Relaxed surfaces of Ti2Co2SiAl (P21/m)

Miller indices refer to the conventional cell with roughly a = 6.2 Å, b = 3.9 Å, c = 7.0 Å, beta = 90.5°. A slab's termination, or an adsorbate's site, needn't be the most stable one. Unless it was free, the lattice is the bulk crystal's, which may come from another functional.

A (10-1) slab (6 Al, 12 Co, 6 Si and 12 Ti atoms, net moment 3.1 μB), relaxed in r2SCAN with the first 12 atoms held:
36
Lattice="3.9107 0 0 0 9.1994 0 0 0 26.699" pbc="T T F"
Si 0.978 1.433 11.857
Ti 0.978 4.154 11.997
Ti 2.933 8.821 12.095
Co 2.933 5.925 12.318
Al 0.978 7.103 12.781
Co 2.933 1.984 12.94
Co 0.978 0.116 13.759
Al 2.933 4.197 13.918
Co 0.978 5.375 14.381
Ti 0.978 2.479 14.604
Ti 2.933 7.146 14.702
Si 2.933 0.668 14.842
Si 0.978 5.618 7.384
Ti 2.933 3.791 7.655
Ti 0.978 8.257 7.686
Co 2.933 0.754 7.915
Al 0.978 1.968 8.147
Co 2.933 6.089 8.419
Co 0.978 4.157 9.213
Al 2.933 8.23 9.49
Co 0.978 0.256 9.856
Ti 0.978 6.534 10.147
Ti 2.933 1.975 10.158
Si 2.933 4.726 10.321
Si 0.978 6.573 16.378
Ti 0.978 0.126 16.541
Ti 2.933 4.766 16.552
Co 2.933 1.845 16.843
Al 0.978 3.069 17.209
Co 2.933 7.142 17.486
Co 0.978 5.211 18.28
Al 2.933 0.132 18.551
Co 0.978 1.347 18.784
Ti 2.933 3.043 19.013
Ti 0.978 7.509 19.044
Si 2.933 5.682 19.315
